Relaxed structures from a DFT study of Al(CH3CH(CH2)CH3)2(CH3CH(CH3)O) adsorbed on Al-terminated γ-TiAl(110)

They can include metastable forms and reference structures, such as a clean host or a free molecule. Learned potentials proposed many of the starting structures, and made any amorphous part.

A slab (Al65C11H25OTi48), relaxed in rev-vdW-DF2 with the first 64 atoms held:
150
Lattice="13.8647 0 0 -4.3372 13.1689 0 0 0 27.5" pbc="T T F"
Al 5.795 0.823 6
Al 12.727 0.823 6
Al 3.519 2.469 6
Al 10.452 2.469 6
Al 1.244 4.115 6
Al 8.177 4.115 6
Al -1.031 5.761 6
Al 5.901 5.761 6
Al 3.626 7.407 6
Al 10.559 7.407 6
Al 1.351 9.054 6
Al 8.283 9.054 6
Al -0.924 10.7 6
Al 6.008 10.7 6
Al -3.2 12.346 6
Al 3.733 12.346 6
Ti 3.466 0 7.404
Ti 10.399 0 7.404
Ti 1.191 1.646 7.404
Ti 8.123 1.646 7.404
Ti -1.084 3.292 7.404
Ti 5.848 3.292 7.404
Ti 3.573 4.938 7.404
Ti 10.505 4.938 7.404
Ti 1.298 6.584 7.404
Ti 8.23 6.584 7.404
Ti -0.978 8.23 7.404
Ti 5.955 8.23 7.404
Ti -3.253 9.877 7.404
Ti 3.679 9.877 7.404
Ti 1.404 11.523 7.404
Ti 8.337 11.523 7.404
Al 5.795 0.823 8.808
Al 12.727 0.823 8.808
Al 3.519 2.469 8.808
Al 10.452 2.469 8.808
Al 1.244 4.115 8.808
Al 8.177 4.115 8.808
Al -1.031 5.761 8.808
Al 5.901 5.761 8.808
Al 3.626 7.407 8.808
Al 10.559 7.407 8.808
Al 1.351 9.054 8.808
Al 8.283 9.054 8.808
Al -0.924 10.7 8.808
Al 6.008 10.7 8.808
Al -3.2 12.346 8.808
Al 3.733 12.346 8.808
Ti 3.466 0 10.212
Ti 10.399 0 10.212
Ti 1.191 1.646 10.212
Ti 8.123 1.646 10.212
Ti -1.084 3.292 10.212
Ti 5.848 3.292 10.212
Ti 3.573 4.938 10.212
Ti 10.505 4.938 10.212
Ti 1.298 6.584 10.212
Ti 8.23 6.584 10.212
Ti -0.978 8.23 10.212
Ti 5.955 8.23 10.212
Ti -3.253 9.877 10.212
Ti 3.679 9.877 10.212
Ti 1.404 11.523 10.212
Ti 8.337 11.523 10.212
Al 5.799 0.824 11.638
Al 12.729 0.826 11.628
Al 3.524 2.471 11.626
Al 1.245 4.114 11.633
Al 8.19 4.116 11.622
Al -1.023 5.745 11.648
Al 5.907 5.765 11.621
Al 3.627 7.415 11.622
Al 10.558 7.4 11.613
Al 8.278 9.047 11.618
Al 1.343 9.058 11.625
Al -0.929 10.695 11.632
Al 5.995 10.698 11.623
Al -3.203 12.342 11.629
Al 3.72 12.351 11.635
Al 10.472 2.475 11.654
Ti 1.197 1.646 13.046
Ti 5.86 3.302 13.033
Ti 3.595 4.964 13.037
Ti 1.306 6.601 13.034
Ti 8.242 6.579 13.025
Ti -0.988 8.197 13.046
Ti 5.95 8.235 13.033
Ti 10.601 9.861 13.03
Ti 8.311 11.489 13.033
Ti 6.031 13.157 13.042
Ti 3.46 0.003 13.053
Ti 8.16 1.677 13.081
Ti -1.054 3.286 13.127
Ti 10.546 4.942 13.067
Ti 3.657 9.881 13.051
Ti 1.382 11.514 13.065
Al 12.719 0.737 14.301
Al 3.54 2.49 14.339
Al 8.174 4.142 14.331
Al 1.3 4.153 14.341
Al 10.532 7.411 14.33
Al -3.216 12.321 14.346
Al 5.798 0.834 14.365
Al 5.912 5.772 14.353
Al 3.628 7.418 14.358
Al 1.324 9.038 14.367
Al 8.273 9.042 14.351
Al -0.947 10.679 14.364
Al 5.989 10.693 14.364
Al 3.719 12.356 14.372
Al 10.404 2.45 14.555
Al -0.954 5.834 14.764
Al 12.808 3.091 15.837
O 10.991 2.832 16.304
H 1.547 1.641 16.376
H 1.19 7.367 16.645
C -1.271 6.026 16.788
H -1.845 6.974 16.859
H 9.219 0.9 17.061
H 8.39 3.315 17.132
H 2.215 3.94 17.137
H 11.857 5.256 17.101
C 1.324 1.95 17.419
C -0.137 2.43 17.49
H 10.859 0.507 17.642
C 10.393 2.632 17.621
H 9.52 4.623 17.6
H 0.536 5.21 17.647
C 0.729 7.336 17.645
H 13.085 1.558 17.73
H 3.355 2.703 17.706
C 9.997 1.174 17.792
C 2.314 3.055 17.79
C 9.221 3.584 17.805
C -0.125 6.079 17.811
H 0.113 8.245 17.761
H -3.448 13.058 17.998
H 2.595 0.356 18.216
C 1.556 0.715 18.296
H 11.182 2.888 18.348
H -0.267 3.124 18.341
H 1.538 7.374 18.391
H 9.596 1.004 18.802
H 2.152 3.39 18.829
H 8.848 3.526 18.839
C -0.663 5.988 19.244
H 1.353 0.944 19.356
H -1.254 5.07 19.393
H -1.321 6.846 19.462
H 0.154 5.99 19.984

A slab (Al65C11H25OTi48), relaxed in rev-vdW-DF2 with the first 64 atoms held:
150
Lattice="13.8647 0 0 -4.3372 13.1689 0 0 0 27.5" pbc="T T F"
Al 5.795 0.823 6
Al 12.727 0.823 6
Al 3.519 2.469 6
Al 10.452 2.469 6
Al 1.244 4.115 6
Al 8.177 4.115 6
Al -1.031 5.761 6
Al 5.901 5.761 6
Al 3.626 7.407 6
Al 10.559 7.407 6
Al 1.351 9.054 6
Al 8.283 9.054 6
Al -0.924 10.7 6
Al 6.008 10.7 6
Al -3.2 12.346 6
Al 3.733 12.346 6
Ti 3.466 0 7.404
Ti 10.399 0 7.404
Ti 1.191 1.646 7.404
Ti 8.123 1.646 7.404
Ti -1.084 3.292 7.404
Ti 5.848 3.292 7.404
Ti 3.573 4.938 7.404
Ti 10.505 4.938 7.404
Ti 1.298 6.584 7.404
Ti 8.23 6.584 7.404
Ti -0.978 8.23 7.404
Ti 5.955 8.23 7.404
Ti -3.253 9.877 7.404
Ti 3.679 9.877 7.404
Ti 1.404 11.523 7.404
Ti 8.337 11.523 7.404
Al 5.795 0.823 8.808
Al 12.727 0.823 8.808
Al 3.519 2.469 8.808
Al 10.452 2.469 8.808
Al 1.244 4.115 8.808
Al 8.177 4.115 8.808
Al -1.031 5.761 8.808
Al 5.901 5.761 8.808
Al 3.626 7.407 8.808
Al 10.559 7.407 8.808
Al 1.351 9.054 8.808
Al 8.283 9.054 8.808
Al -0.924 10.7 8.808
Al 6.008 10.7 8.808
Al -3.2 12.346 8.808
Al 3.733 12.346 8.808
Ti 3.466 0 10.212
Ti 10.399 0 10.212
Ti 1.191 1.646 10.212
Ti 8.123 1.646 10.212
Ti -1.084 3.292 10.212
Ti 5.848 3.292 10.212
Ti 3.573 4.938 10.212
Ti 10.505 4.938 10.212
Ti 1.298 6.584 10.212
Ti 8.23 6.584 10.212
Ti -0.978 8.23 10.212
Ti 5.955 8.23 10.212
Ti -3.253 9.877 10.212
Ti 3.679 9.877 10.212
Ti 1.404 11.523 10.212
Ti 8.337 11.523 10.212
Al 5.797 0.839 11.635
Al 12.732 0.818 11.624
Al 3.526 2.474 11.623
Al 10.449 2.463 11.617
Al 1.235 4.117 11.622
Al 8.161 4.106 11.641
Al -1.043 5.761 11.637
Al 5.896 5.756 11.627
Al 3.624 7.414 11.63
Al 10.557 7.397 11.641
Al 8.292 9.044 11.633
Al 1.351 9.064 11.636
Al -0.913 10.704 11.639
Al 6.015 10.695 11.626
Al -3.19 12.342 11.63
Al 3.736 12.349 11.617
Ti 1.19 1.639 13.038
Ti 8.115 1.646 13.038
Ti 12.77 3.285 13.034
Ti 3.556 4.948 13.024
Ti 1.287 6.592 13.048
Ti 5.965 8.234 13.047
Ti 3.686 9.887 13.042
Ti 8.354 11.511 13.043
Ti 6.07 13.161 13.022
Ti 3.491 0.009 13.054
Ti 5.84 3.293 13.118
Ti 10.459 4.893 13.082
Ti 8.221 6.55 13.066
Ti -0.976 8.237 13.064
Ti -3.233 9.871 13.06
Ti 1.431 11.571 13.075
Al 10.467 2.431 14.329
Al 3.484 2.467 14.319
Al 1.222 4.111 14.336
Al 5.877 5.779 14.332
Al 3.766 12.347 14.333
Al 12.733 0.813 14.352
Al -1.047 5.752 14.363
Al 3.624 7.418 14.356
Al 10.556 7.389 14.367
Al 8.295 9.04 14.365
Al 1.358 9.072 14.367
Al -0.9 10.718 14.38
Al 6.023 10.701 14.356
Al -3.181 12.347 14.365
Al 5.819 0.834 14.556
Al 8.199 4.099 14.572
Al 5.981 3.042 16.054
O 7.757 3.649 16.348
H 3.205 4.642 16.37
H 5.525 0 16.483
H 8.502 0.669 16.773
H 9.1 6.017 16.79
C 5.727 1.034 16.852
H 10.413 3.853 17.049
H 2.849 2.294 17.134
H 4.734 1.314 17.25
H 3.426 12.284 17.253
C 5.008 4.135 17.43
C 3.493 4.381 17.41
H 5.509 5.122 17.365
H 7.434 6.133 17.41
C 7.996 0.14 17.596
C 8.336 4.154 17.598
C 8.417 5.673 17.583
H 9.639 2.421 17.79
C 2.691 3.144 17.82
H 1.609 3.352 17.826
C 9.7 3.517 17.82
C 6.717 0.855 18.028
H 3.636 6.488 17.964
H 2.022 5.782 18.229
C 3.104 5.578 18.284
H 8.707 0.049 18.432
H 7.001 1.851 18.416
H 5.286 3.741 18.432
H 7.647 3.838 18.398
H 8.803 6.033 18.549
H 2.977 2.812 18.834
H 10.098 3.816 18.801
H 1.4 12.262 18.848
C 6.043 0.099 19.179
H 3.363 5.393 19.34
H 5.142 0.626 19.528
H 2.389 13.152 20.035

A slab (Al65C11H25OTi48), relaxed in rev-vdW-DF2 with the first 64 atoms held:
150
Lattice="13.8647 0 0 -4.3372 13.1689 0 0 0 27.5" pbc="T T F"
Al 5.795 0.823 6
Al 12.727 0.823 6
Al 3.519 2.469 6
Al 10.452 2.469 6
Al 1.244 4.115 6
Al 8.177 4.115 6
Al -1.031 5.761 6
Al 5.901 5.761 6
Al 3.626 7.407 6
Al 10.559 7.407 6
Al 1.351 9.054 6
Al 8.283 9.054 6
Al -0.924 10.7 6
Al 6.008 10.7 6
Al -3.2 12.346 6
Al 3.733 12.346 6
Ti 3.466 0 7.404
Ti 10.399 0 7.404
Ti 1.191 1.646 7.404
Ti 8.123 1.646 7.404
Ti -1.084 3.292 7.404
Ti 5.848 3.292 7.404
Ti 3.573 4.938 7.404
Ti 10.505 4.938 7.404
Ti 1.298 6.584 7.404
Ti 8.23 6.584 7.404
Ti -0.978 8.23 7.404
Ti 5.955 8.23 7.404
Ti -3.253 9.877 7.404
Ti 3.679 9.877 7.404
Ti 1.404 11.523 7.404
Ti 8.337 11.523 7.404
Al 5.795 0.823 8.808
Al 12.727 0.823 8.808
Al 3.519 2.469 8.808
Al 10.452 2.469 8.808
Al 1.244 4.115 8.808
Al 8.177 4.115 8.808
Al -1.031 5.761 8.808
Al 5.901 5.761 8.808
Al 3.626 7.407 8.808
Al 10.559 7.407 8.808
Al 1.351 9.054 8.808
Al 8.283 9.054 8.808
Al -0.924 10.7 8.808
Al 6.008 10.7 8.808
Al -3.2 12.346 8.808
Al 3.733 12.346 8.808
Ti 3.466 0 10.212
Ti 10.399 0 10.212
Ti 1.191 1.646 10.212
Ti 8.123 1.646 10.212
Ti -1.084 3.292 10.212
Ti 5.848 3.292 10.212
Ti 3.573 4.938 10.212
Ti 10.505 4.938 10.212
Ti 1.298 6.584 10.212
Ti 8.23 6.584 10.212
Ti -0.978 8.23 10.212
Ti 5.955 8.23 10.212
Ti -3.253 9.877 10.212
Ti 3.679 9.877 10.212
Ti 1.404 11.523 10.212
Ti 8.337 11.523 10.212
Al 5.803 0.807 11.648
Al 12.732 0.827 11.621
Al 3.519 2.462 11.613
Al 10.452 2.477 11.622
Al 1.239 4.109 11.618
Al 8.168 4.12 11.625
Al -1.044 5.76 11.623
Al 5.896 5.757 11.632
Al 3.622 7.404 11.628
Al 10.545 7.414 11.635
Al 1.352 9.057 11.627
Al 8.287 9.055 11.638
Al 6.012 10.702 11.626
Al -3.186 12.347 11.622
Al 3.734 12.344 11.633
Al -0.905 10.706 11.654
Ti 10.421 0.027 13.038
Ti 1.202 1.641 13.024
Ti 8.131 1.663 13.033
Ti 5.837 3.259 13.046
Ti 12.775 3.298 13.033
Ti 3.561 4.923 13.03
Ti 1.27 6.551 13.032
Ti -1.009 8.219 13.041
Ti 3.685 9.877 13.045
Ti 8.348 11.533 13.034
Ti 3.506 0.005 13.066
Ti 10.482 4.944 13.051
Ti 8.207 6.577 13.065
Ti 5.948 8.233 13.053
Ti -3.217 9.909 13.082
Ti 1.434 11.517 13.127
Al 3.492 2.473 14.33
Al 3.608 7.383 14.345
Al 1.341 8.966 14.299
Al 6.027 10.721 14.339
Al -3.203 12.373 14.331
Al 3.788 12.383 14.342
Al 12.737 0.835 14.353
Al 10.453 2.481 14.357
Al 1.232 4.105 14.351
Al 8.149 4.1 14.366
Al 5.878 5.741 14.364
Al -1.051 5.756 14.364
Al 10.544 7.418 14.372
Al 8.285 9.065 14.365
Al -0.972 10.684 14.555
Al 5.87 0.895 14.765
Al 1.434 11.312 15.836
O -0.385 11.068 16.302
H 4.026 9.849 16.36
H 8.054 2.386 16.636
C 5.569 1.093 16.789
H 5.021 2.055 16.87
H 4.818 0.338 17.101
H -2.177 9.152 17.055
H -2.979 11.575 17.133
H 4.715 12.127 17.157
C 3.805 10.143 17.409
C 2.348 10.634 17.485
H 7.367 0.23 17.621
C 7.604 2.351 17.641
H -0.541 8.74 17.633
C -0.984 10.87 17.62
H -1.836 12.87 17.606
H 1.698 9.767 17.72
H 5.843 10.871 17.71
C 6.726 1.111 17.802
H 7.009 3.271 17.777
C -1.396 9.415 17.786
C 4.804 11.233 17.797
C -2.146 11.834 17.808
H 3.35 8.077 17.954
H 5.06 8.524 18.179
C 4.024 8.892 18.265
H -0.192 11.115 18.347
H 2.224 11.324 18.341
H 8.423 2.363 18.377
H -1.798 9.246 18.796
H 4.644 11.555 18.84
H -2.52 11.776 18.841
C 6.201 1.015 19.239
H 3.824 9.105 19.328
H 5.591 0.108 19.384
H 5.564 1.884 19.473
H 7.025 0.991 19.97

A slab (Al65C11H25OTi48), relaxed in rev-vdW-DF2 with the first 64 atoms held:
150
Lattice="13.8647 0 0 -4.3372 13.1689 0 0 0 27.5" pbc="T T F"
Al 5.795 0.823 6
Al 12.727 0.823 6
Al 3.519 2.469 6
Al 10.452 2.469 6
Al 1.244 4.115 6
Al 8.177 4.115 6
Al -1.031 5.761 6
Al 5.901 5.761 6
Al 3.626 7.407 6
Al 10.559 7.407 6
Al 1.351 9.054 6
Al 8.283 9.054 6
Al -0.924 10.7 6
Al 6.008 10.7 6
Al -3.2 12.346 6
Al 3.733 12.346 6
Ti 3.466 0 7.404
Ti 10.399 0 7.404
Ti 1.191 1.646 7.404
Ti 8.123 1.646 7.404
Ti -1.084 3.292 7.404
Ti 5.848 3.292 7.404
Ti 3.573 4.938 7.404
Ti 10.505 4.938 7.404
Ti 1.298 6.584 7.404
Ti 8.23 6.584 7.404
Ti -0.978 8.23 7.404
Ti 5.955 8.23 7.404
Ti -3.253 9.877 7.404
Ti 3.679 9.877 7.404
Ti 1.404 11.523 7.404
Ti 8.337 11.523 7.404
Al 5.795 0.823 8.808
Al 12.727 0.823 8.808
Al 3.519 2.469 8.808
Al 10.452 2.469 8.808
Al 1.244 4.115 8.808
Al 8.177 4.115 8.808
Al -1.031 5.761 8.808
Al 5.901 5.761 8.808
Al 3.626 7.407 8.808
Al 10.559 7.407 8.808
Al 1.351 9.054 8.808
Al 8.283 9.054 8.808
Al -0.924 10.7 8.808
Al 6.008 10.7 8.808
Al -3.2 12.346 8.808
Al 3.733 12.346 8.808
Ti 3.466 0 10.212
Ti 10.399 0 10.212
Ti 1.191 1.646 10.212
Ti 8.123 1.646 10.212
Ti -1.084 3.292 10.212
Ti 5.848 3.292 10.212
Ti 3.573 4.938 10.212
Ti 10.505 4.938 10.212
Ti 1.298 6.584 10.212
Ti 8.23 6.584 10.212
Ti -0.978 8.23 10.212
Ti 5.955 8.23 10.212
Ti -3.253 9.877 10.212
Ti 3.679 9.877 10.212
Ti 1.404 11.523 10.212
Ti 8.337 11.523 10.212
Al 5.802 0.819 11.626
Al 12.737 0.829 11.639
Al 3.523 2.473 11.617
Al 10.461 2.466 11.631
Al 1.246 4.132 11.634
Al 8.182 4.111 11.624
Al -1.025 5.767 11.627
Al 5.899 5.756 11.617
Al 3.61 7.399 11.642
Al 10.549 7.409 11.623
Al 1.346 9.048 11.625
Al 8.27 9.054 11.636
Al -0.927 10.707 11.627
Al 6.005 10.69 11.643
Al 3.741 12.336 11.634
Al -3.2 12.357 11.635
Ti 3.472 0.011 13.04
Ti 8.141 1.635 13.045
Ti 5.857 3.284 13.022
Ti 3.566 4.94 13.04
Ti 10.504 4.934 13.04
Ti 8.22 6.579 13.036
Ti -0.997 8.241 13.019
Ti 10.6 9.887 13.044
Ti 1.413 11.525 13.044
Ti 1.215 1.692 13.072
Ti -1.061 3.306 13.057
Ti 1.29 6.584 13.121
Ti 5.908 8.186 13.082
Ti 3.668 9.842 13.069
Ti 8.336 11.531 13.064
Ti 6.079 13.164 13.062
Al 3.554 2.472 14.333
Al 5.916 5.723 14.327
Al -1.068 5.772 14.339
Al 10.539 7.409 14.339
Al 1.323 9.072 14.325
Al -0.928 10.71 14.35
Al 5.809 0.824 14.355
Al 12.75 0.843 14.38
Al 10.47 2.472 14.367
Al 8.182 4.106 14.353
Al 8.267 9.046 14.362
Al 6.002 10.68 14.373
Al 3.742 12.333 14.366
Al -3.194 12.364 14.366
Al 1.267 4.124 14.53
Al 3.64 7.395 14.573
Al 1.449 6.295 16.09
H 1.097 3.275 16.433
O 3.202 6.957 16.357
H -2.003 8.746 16.809
C 1.192 4.305 16.857
H 3.969 4.371 16.867
H -1.481 6.314 16.906
H 5.819 7.634 16.887
H 4.069 9.509 16.85
H 0.375 8.403 16.967
H 3.517 2.684 17.211
H 0.16 4.487 17.213
C 0.369 7.378 17.391
C 3.547 3.705 17.634
H 5.399 6.048 17.598
C 3.772 7.496 17.598
H 2.482 9.253 17.627
C -1.087 6.979 17.712
C 5.247 7.133 17.684
C 3.55 8.999 17.678
C -2.016 8.195 17.763
H 10.806 7.903 17.976
C 2.146 4.136 18.065
H 0.931 7.463 18.342
H 3.226 6.999 18.417
H 4.238 3.677 18.492
H 1.481 2.135 18.596
H 2.227 5.11 18.586
H -1.688 8.89 18.555
H 3.952 9.385 18.627
H 5.653 7.463 18.652
H -0.512 5.325 19.037
C -1.183 6.195 19.024
C 1.575 3.126 19.07
H 11.656 5.835 19.202
H 0.577 3.424 19.425
H 2.232 3.022 19.947
H -0.899 6.844 19.869
